Relaxed structures from a DFT study of ZnCl2 adsorbed on Ni(111)

They can include metastable forms and reference structures, such as a clean host or a free molecule. Learned potentials proposed many of the starting structures, and made any amorphous part.

A slab (Cl2Ni64Zn, net moment 39.4 μB), relaxed in rev-vdW-DF2 with the first 32 atoms held:
67
Lattice="9.8909 0 0 -4.9455 8.5658 0 0 0 22.5" pbc="T T F"
Ni 0 0 6
Ni 2.473 0 6
Ni 4.946 0 6
Ni 7.418 0 6
Ni -1.236 2.141 6
Ni 1.236 2.141 6
Ni 3.709 2.141 6
Ni 6.182 2.141 6
Ni -2.473 4.283 6
Ni 0 4.283 6
Ni 2.473 4.283 6
Ni 4.946 4.283 6
Ni -3.709 6.424 6
Ni -1.236 6.424 6
Ni 1.236 6.424 6
Ni 3.709 6.424 6
Ni 0 1.428 8.019
Ni 2.473 1.428 8.019
Ni 4.946 1.428 8.019
Ni 7.418 1.428 8.019
Ni -1.236 3.569 8.019
Ni 1.236 3.569 8.019
Ni 3.709 3.569 8.019
Ni 6.182 3.569 8.019
Ni -2.473 5.71 8.019
Ni 0 5.71 8.019
Ni 2.473 5.71 8.019
Ni 4.946 5.71 8.019
Ni -3.709 7.852 8.019
Ni -1.236 7.852 8.019
Ni 1.236 7.852 8.019
Ni 3.709 7.852 8.019
Ni 1.239 0.715 10.022
Ni 3.703 0.72 10.023
Ni 6.2 0.72 9.992
Ni 8.662 0.709 10.028
Ni 0.013 2.858 10.029
Ni 7.422 2.857 10.028
Ni -1.23 4.993 10.023
Ni 3.71 4.992 10.031
Ni 6.181 4.992 10.035
Ni -2.47 7.134 10.02
Ni 0.007 7.122 10.024
Ni 4.946 7.133 10.035
Ni 2.491 2.847 10.069
Ni 4.932 2.841 10.064
Ni 1.243 5.009 10.067
Ni 2.459 7.126 10.063
Ni 4.994 0.023 11.903
Ni 7.442 0.013 12.015
Ni -1.229 2.142 12.028
Ni 1.223 2.136 12.024
Ni 6.21 2.148 12.017
Ni -0.007 4.27 12.023
Ni 2.48 4.283 12.033
Ni 4.951 4.287 12.029
Ni 7.418 4.276 12.027
Ni -1.269 6.403 12.01
Ni 3.721 6.42 12.03
Ni 6.179 6.419 12.048
Ni -2.505 8.544 12.004
Ni 4.942 8.564 12.026
Ni 3.716 2.122 12.203
Ni 1.228 6.433 12.2
Zn -1.11 7.934 13.935
Cl 3.782 1.667 14.466
Cl 0.845 6.719 14.459

A slab (Cl2Ni64Zn, net moment 39.3 μB), relaxed in rev-vdW-DF2 with the first 32 atoms held:
67
Lattice="9.8909 0 0 -4.9455 8.5658 0 0 0 22.5" pbc="T T F"
Ni 0 0 6
Ni 2.473 0 6
Ni 4.946 0 6
Ni 7.418 0 6
Ni -1.236 2.141 6
Ni 1.236 2.141 6
Ni 3.709 2.141 6
Ni 6.182 2.141 6
Ni -2.473 4.283 6
Ni 0 4.283 6
Ni 2.473 4.283 6
Ni 4.946 4.283 6
Ni -3.709 6.424 6
Ni -1.236 6.424 6
Ni 1.236 6.424 6
Ni 3.709 6.424 6
Ni 0 1.428 8.019
Ni 2.473 1.428 8.019
Ni 4.946 1.428 8.019
Ni 7.418 1.428 8.019
Ni -1.236 3.569 8.019
Ni 1.236 3.569 8.019
Ni 3.709 3.569 8.019
Ni 6.182 3.569 8.019
Ni -2.473 5.71 8.019
Ni 0 5.71 8.019
Ni 2.473 5.71 8.019
Ni 4.946 5.71 8.019
Ni -3.709 7.852 8.019
Ni -1.236 7.852 8.019
Ni 1.236 7.852 8.019
Ni 3.709 7.852 8.019
Ni 1.242 0.713 10.03
Ni 6.185 0.701 10.004
Ni 8.656 0.715 10.027
Ni 4.937 2.846 10.033
Ni 0.009 2.853 10.031
Ni 7.429 2.873 10.039
Ni 1.236 4.99 10.031
Ni 3.703 5 10.004
Ni 6.207 4.989 10.041
Ni -2.467 7.139 10.031
Ni -0.002 7.134 10.031
Ni 2.475 7.135 10.028
Ni 4.952 7.131 10.028
Ni 3.716 0.728 10.062
Ni 2.492 2.847 10.063
Ni -1.242 4.988 10.059
Ni 6.205 2.098 11.948
Ni 4.922 4.317 11.948
Ni -1.222 2.125 12.023
Ni 1.234 2.136 12.027
Ni 0.013 4.278 12.027
Ni 2.47 4.301 12.022
Ni -3.713 6.437 12.024
Ni -1.232 6.431 12.025
Ni 1.239 6.422 12.028
Ni 3.707 6.429 12.022
Ni 0.018 8.548 12.023
Ni -2.475 8.561 12.025
Ni 2.479 8.556 12.021
Ni 4.946 8.562 12.026
Ni 3.717 2.142 12.214
Ni 7.417 4.278 12.205
Zn 5.583 3.22 13.989
Cl 3.698 2.137 14.598
Cl -2.418 4.299 14.591

A slab (Cl2Ni64Zn, net moment 39.5 μB), relaxed in rev-vdW-DF2 with the first 32 atoms held:
67
Lattice="9.8909 0 0 -4.9455 8.5658 0 0 0 22.5" pbc="T T F"
Ni 0 0 6
Ni 2.473 0 6
Ni 4.946 0 6
Ni 7.418 0 6
Ni -1.236 2.141 6
Ni 1.236 2.141 6
Ni 3.709 2.141 6
Ni 6.182 2.141 6
Ni -2.473 4.283 6
Ni 0 4.283 6
Ni 2.473 4.283 6
Ni 4.946 4.283 6
Ni -3.709 6.424 6
Ni -1.236 6.424 6
Ni 1.236 6.424 6
Ni 3.709 6.424 6
Ni 0 1.428 8.019
Ni 2.473 1.428 8.019
Ni 4.946 1.428 8.019
Ni 7.418 1.428 8.019
Ni -1.236 3.569 8.019
Ni 1.236 3.569 8.019
Ni 3.709 3.569 8.019
Ni 6.182 3.569 8.019
Ni -2.473 5.71 8.019
Ni 0 5.71 8.019
Ni 2.473 5.71 8.019
Ni 4.946 5.71 8.019
Ni -3.709 7.852 8.019
Ni -1.236 7.852 8.019
Ni 1.236 7.852 8.019
Ni 3.709 7.852 8.019
Ni 1.241 0.712 10.012
Ni 3.712 0.709 10.036
Ni 6.185 0.71 10.032
Ni 8.66 0.711 10.017
Ni 4.95 2.847 10.039
Ni 7.411 2.842 10.047
Ni 0.008 2.869 10.047
Ni -1.227 4.996 10.034
Ni 1.237 4.995 10.032
Ni 3.715 4.996 10.023
Ni 6.189 4.996 10.019
Ni -2.449 7.125 10.044
Ni 4.952 7.137 10.015
Ni 2.491 2.84 10.052
Ni 0.005 7.146 10.06
Ni 2.466 7.125 10.05
Ni 2.451 0.001 12.015
Ni 9.876 0.011 12.019
Ni -1.223 2.13 12.017
Ni 1.233 2.128 12.025
Ni 2.503 4.276 12.005
Ni 4.95 4.306 12.009
Ni 7.405 4.272 12.004
Ni 3.734 6.423 12.032
Ni 6.174 6.4 12.024
Ni 0.011 8.552 12.048
Ni 2.514 8.559 12.007
Ni 3.677 2.163 12.082
Ni 6.232 2.159 12.081
Ni 0.01 4.232 12.076
Ni -1.275 6.43 12.083
Ni 1.296 6.43 12.074
Cl 4.959 1.422 13.825
Cl 0.033 5.697 13.822
Zn -3.773 7.831 13.968

A slab (Cl2Ni64Zn, net moment 39.4 μB), relaxed in rev-vdW-DF2 with the first 32 atoms held:
67
Lattice="9.8909 0 0 -4.9455 8.5658 0 0 0 22.5" pbc="T T F"
Ni 0 0 6
Ni 2.473 0 6
Ni 4.946 0 6
Ni 7.418 0 6
Ni -1.236 2.141 6
Ni 1.236 2.141 6
Ni 3.709 2.141 6
Ni 6.182 2.141 6
Ni -2.473 4.283 6
Ni 0 4.283 6
Ni 2.473 4.283 6
Ni 4.946 4.283 6
Ni -3.709 6.424 6
Ni -1.236 6.424 6
Ni 1.236 6.424 6
Ni 3.709 6.424 6
Ni 0 1.428 8.019
Ni 2.473 1.428 8.019
Ni 4.946 1.428 8.019
Ni 7.418 1.428 8.019
Ni -1.236 3.569 8.019
Ni 1.236 3.569 8.019
Ni 3.709 3.569 8.019
Ni 6.182 3.569 8.019
Ni -2.473 5.71 8.019
Ni 0 5.71 8.019
Ni 2.473 5.71 8.019
Ni 4.946 5.71 8.019
Ni -3.709 7.852 8.019
Ni -1.236 7.852 8.019
Ni 1.236 7.852 8.019
Ni 3.709 7.852 8.019
Ni 1.239 0.708 10.023
Ni 3.714 0.709 10.026
Ni 6.187 0.712 10.025
Ni 8.658 0.709 10.021
Ni 0.002 2.852 10.017
Ni 2.478 2.853 10.027
Ni 4.953 2.853 10.028
Ni -1.235 4.995 10.042
Ni 1.24 4.994 10.026
Ni 3.711 4.996 10.033
Ni 6.191 4.997 10.044
Ni -2.469 7.13 10.041
Ni 2.476 7.137 10.027
Ni 7.424 2.872 10.052
Ni -0.011 7.125 10.053
Ni 4.962 7.132 10.06
Ni 2.477 0.032 12.011
Ni 4.961 0.01 12.024
Ni 9.882 0.012 12.035
Ni 1.252 2.133 12.021
Ni 3.715 2.137 12.027
Ni 6.18 2.123 12.025
Ni 8.658 2.119 12.021
Ni 0.036 4.263 12.017
Ni 2.477 4.277 12.039
Ni 4.917 4.263 12.015
Ni 1.256 6.421 12.024
Ni 3.693 6.425 12.028
Ni 2.475 8.563 12.026
Ni 7.421 4.231 12.091
Ni -1.187 6.446 12.082
Ni 6.136 6.45 12.082
Cl -2.481 5.733 13.801
Zn 0.041 2.772 14.023
Cl -0.079 2.905 16.13
